Relaxed point defects in Ag2ZnGeTe2Se2 (P1)

Each is one defect in a periodic cell, named by the atoms that it adds and removes. Nearby atoms may have rearranged, and its site needn't be the most stable one. Unless it was free, the lattice is the bulk crystal's, which may come from another functional.

Ge in place of one Se atom (Ag12Ge7Se11Te12Zn6, charge -1, atomic moments summing to 0.6 μB), relaxed in r2SCAN+rVV10:
48
Lattice="3.1293 -9.1673 5.6788 -3.0103 9.2736 5.7853 -12.2831 -0.0013 -0.1274" pbc="T T T"
Se -10.768 1.465 1.127
Se -4.624 1.357 1.349
Te -7.765 -1.394 1.427
Te -1.521 -1.281 1.519
Ag -3.149 -3.133 2.734
Zn -5.966 -0.058 2.817
Zn -11.943 0.097 2.817
Ag -9.415 2.947 2.765
Ag -3.313 3.046 2.818
Ag -9.384 -3.235 2.853
Ge -10.625 -1.462 4.046
Te -7.355 -4.569 4.094
Se -4.639 -1.537 4.244
Te -7.454 1.634 4.197
Te -1.359 1.675 4.208
Te -1.306 -4.49 4.254
Se -10.818 4.591 4.27
Se -4.658 4.671 4.35
Ag -9.266 -5.997 5.494
Ge -6.073 -9.03 5.571
Ge -6.047 -2.918 5.618
Ge 0.165 -2.728 5.614
Ag -9.186 0.003 5.638
Ge -12.262 3.225 5.633
Ge 0.051 -9.05 5.663
Ag -3.047 -6.091 5.658
Ag -2.959 -0.019 5.692
Ge -6.058 3.258 5.687
Ag -9.221 6.16 5.705
Ag -3.028 6.219 5.799
Se -7.615 -1.705 6.986
Se -1.475 -1.67 7.116
Te -10.755 1.712 7.144
Se -7.586 4.499 7.062
Te -4.61 -4.405 7.188
Te 1.483 -4.379 7.203
Te -4.572 1.719 7.152
Se -1.451 4.507 7.175
Ag -6.231 -0.058 8.443
Zn -8.986 -3.122 8.465
Zn -8.88 3.032 8.513
Zn -2.834 -3.017 8.571
Ag -0.152 -0.031 8.618
Zn -2.894 3.13 8.616
Te -10.436 -1.393 9.847
Te -4.356 -1.397 9.962
Se -7.606 1.564 9.978
Se -1.59 1.62 10.049

Ge in place of one Te atom (Ag12Ge7Se12Te11Zn6, charge -2), loosely relaxed in r2SCAN+rVV10:
48
Lattice="3.1293 -9.1673 5.6788 -3.0103 9.2736 5.7853 -12.2831 -0.0013 -0.1274" pbc="T T T"
Se -10.783 1.128 1.161
Te -7.676 -1.514 1.421
Se -4.682 1.438 1.363
Te -1.579 -1.376 1.488
Ag -8.92 2.706 1.855
Ag -3.176 -3.221 2.762
Ag -9.377 -3.142 2.873
Zn -5.919 -0.061 2.856
Zn -12.227 0.031 2.896
Ag -3.216 2.963 2.868
Se -9.951 4.778 3.374
Te -7.451 1.677 4.104
Te -7.352 -4.49 4.196
Se -10.935 -1.537 4.264
Se -4.598 -1.536 4.26
Te -1.241 1.806 4.391
Se -4.667 4.639 4.355
Te -1.535 -4.621 4.495
Ag -9.468 0.342 5.485
Ag -9.131 -6.084 5.586
Ge -12.082 3.744 5.645
Ag -9.267 6.027 5.603
Ge 0.019 -8.984 5.742
Ag -2.948 0.044 5.651
Ge -6.071 3.228 5.697
Ge -0.029 -2.911 5.822
Ge -5.997 -2.835 5.754
Ag -2.996 6.137 5.819
Ag -3.621 -5.93 5.896
Se -7.694 -1.39 6.674
Te -10.709 -4.386 7.128
Se -7.629 4.436 7.082
Se -1.5 -1.641 7.215
Te -4.568 1.735 7.209
Te -10.907 1.854 7.222
Ge -4.759 -4.124 7.445
Se -1.58 4.522 7.366
Zn -8.606 -3.006 8.2
Ag -6.243 -0.105 8.405
Zn -2.947 -3.067 8.639
Zn -8.993 2.99 8.569
Ag 0.001 -0.099 8.742
Zn -2.939 3.134 8.788
Te -10.301 -1.676 9.779
Te -4.341 -1.321 10.03
Se -7.655 1.493 9.995
Se -1.542 1.604 10.126
Ge -9.067 0.022 11.303

Ge in place of one Ag atom (Ag11Ge7Se12Te12Zn6, charge +3), loosely relaxed in r2SCAN+rVV10:
48
Lattice="3.1293 -9.1673 5.6788 -3.0103 9.2736 5.7853 -12.2831 -0.0013 -0.1274" pbc="T T T"
Ge -3.067 0.147 0.103
Te -7.659 -1.401 1.332
Se -10.72 1.353 1.267
Se -4.613 1.41 1.397
Te -1.574 -1.418 1.503
Ag -9.358 -3.057 2.707
Ag -9.383 3.021 2.746
Ag -3.264 -3.147 2.81
Zn -12.185 0.003 2.801
Zn -5.956 -0.033 2.84
Ag -3.245 3.074 2.832
Te -7.542 -4.576 4.145
Te -1.349 -4.535 4.207
Se -10.798 -1.473 4.175
Te -7.469 1.634 4.176
Se -4.703 -1.557 4.278
Te -1.375 1.663 4.274
Se -10.79 4.617 4.257
Se -4.672 4.647 4.342
Ge -9.143 -6.228 5.629
Ge 0.032 -2.859 5.616
Ag -9.16 0.036 5.623
Ge -12.225 3.261 5.624
Ag -9.092 6.147 5.604
Ag -3.064 -6.144 5.657
Ge -6.081 -2.888 5.705
Ag -3 -0.062 5.714
Ge -6.046 3.218 5.696
Ag -3.033 6.152 5.777
Te -10.682 -4.433 7.015
Se -7.631 -1.635 7.015
Se -7.578 4.509 7.042
Se -1.389 -1.662 7.145
Te -10.748 1.725 7.093
Se -1.42 4.542 7.141
Te -4.58 -4.399 7.161
Te -4.543 1.715 7.201
Zn -8.962 3.06 8.444
Zn -8.91 -3.043 8.517
Ag -6.256 0 8.475
Zn -2.83 -3.026 8.594
Ag -0.09 0.048 8.621
Zn -2.822 3.184 8.562
Te -10.501 -1.423 9.846
Te -4.283 -1.265 9.931
Se -7.667 1.62 9.952
Se -1.489 1.685 10.11
Ge -9.04 0.182 11.265

Ge in place of one Ag atom (Ag11Ge7Se12Te12Zn6, charge +2, atomic moments summing to 0.7 μB), relaxed in r2SCAN+rVV10:
48
Lattice="3.1293 -9.1673 5.6788 -3.0103 9.2736 5.7853 -12.2831 -0.0013 -0.1274" pbc="T T T"
Se -10.653 1.291 1.285
Te -7.648 -1.434 1.384
Se -4.601 1.396 1.378
Te -1.576 -1.4 1.474
Ag -9.384 -3.092 2.733
Ag -9.385 3.018 2.745
Ag -3.253 -3.131 2.8
Zn -12.161 -0.012 2.778
Zn -5.951 -0.022 2.839
Ag -3.237 3.067 2.818
Te -7.513 -4.555 4.154
Te -1.35 -4.514 4.211
Se -10.814 -1.477 4.186
Te -7.468 1.64 4.177
Te -1.342 1.673 4.244
Se -10.789 4.619 4.247
Se -4.688 -1.539 4.278
Se -4.678 4.644 4.327
Ge 0.014 -2.839 5.642
Ag -9.166 0.036 5.62
Ge -12.217 3.262 5.622
Ge 0.045 -9.038 5.721
Ge -9.162 -6.245 5.662
Ag -3.05 -6.138 5.662
Ge -6.075 -2.88 5.69
Ag -3.001 -0.009 5.687
Ge -6.061 3.229 5.69
Ag -9.108 6.124 5.652
Ag -3.034 6.157 5.761
Te -10.722 -4.357 7.043
Se -7.615 -1.625 7.01
Se -1.433 -1.627 7.122
Te -10.736 1.738 7.107
Se -7.574 4.489 7.07
Se -1.431 4.533 7.133
Te -4.584 -4.396 7.153
Te -4.556 1.729 7.183
Zn -8.908 -3.028 8.51
Ag -6.245 0.008 8.483
Zn -8.96 3.061 8.493
Zn -2.831 -3.022 8.577
Ag -0.077 0.034 8.612
Zn -2.847 3.182 8.559
Te -10.474 -1.416 9.856
Te -4.319 -1.323 9.932
Se -7.656 1.608 9.977
Se -1.55 1.649 10.055
Ge -9.004 0.15 11.303

Ge in place of one Zn atom (Ag12Ge7Se12Te12Zn5, charge +2), relaxed in r2SCAN+rVV10:
48
Lattice="3.1293 -9.1673 5.6788 -3.0103 9.2736 5.7853 -12.2831 -0.0013 -0.1274" pbc="T T T"
Se -10.75 1.369 1.258
Te -7.722 -1.402 1.428
Se -4.599 1.378 1.351
Te -1.583 -1.4 1.47
Ag -9.416 -3.158 2.694
Ge -12.147 0.02 2.743
Ag -3.256 -3.183 2.831
Zn -5.948 -0.038 2.82
Ag -9.4 2.98 2.79
Ag -3.253 3.037 2.802
Te -7.463 -4.507 4.121
Te -1.304 -4.535 4.182
Se -10.83 -1.481 4.168
Te -7.421 1.659 4.169
Se -10.786 4.636 4.237
Se -4.67 -1.532 4.259
Te -1.36 1.641 4.299
Se -4.63 4.634 4.346
Ge 0.042 -8.978 5.618
Ag -9.191 -6.066 5.567
Ge -6.084 -2.896 5.642
Ag -9.129 0.057 5.611
Ag -3.029 -6.091 5.661
Ge -0.013 -2.91 5.723
Ag -3.087 0.002 5.71
Ge -12.128 3.282 5.67
Ge -6.059 3.253 5.703
Ag -9.173 6.181 5.687
Ag -2.991 6.189 5.743
Se -7.597 -1.625 7.002
Te -10.732 -4.363 7.074
Se -1.5 -1.646 7.086
Te -10.707 1.717 7.147
Se -7.589 4.509 7.059
Se -1.464 4.464 7.104
Te -4.621 -4.415 7.159
Te -4.581 1.739 7.217
Zn -8.938 -3.031 8.472
Ag -6.243 -0.012 8.536
Zn -8.939 3.108 8.539
Zn -2.821 -3.092 8.557
Ag -0.124 -0.02 8.555
Zn -2.792 3.078 8.615
Te -10.464 -1.381 9.83
Te -4.29 -1.398 9.952
Se -7.662 1.623 10.015
Se -1.491 1.609 10.063
Ge -9.034 0.166 11.324
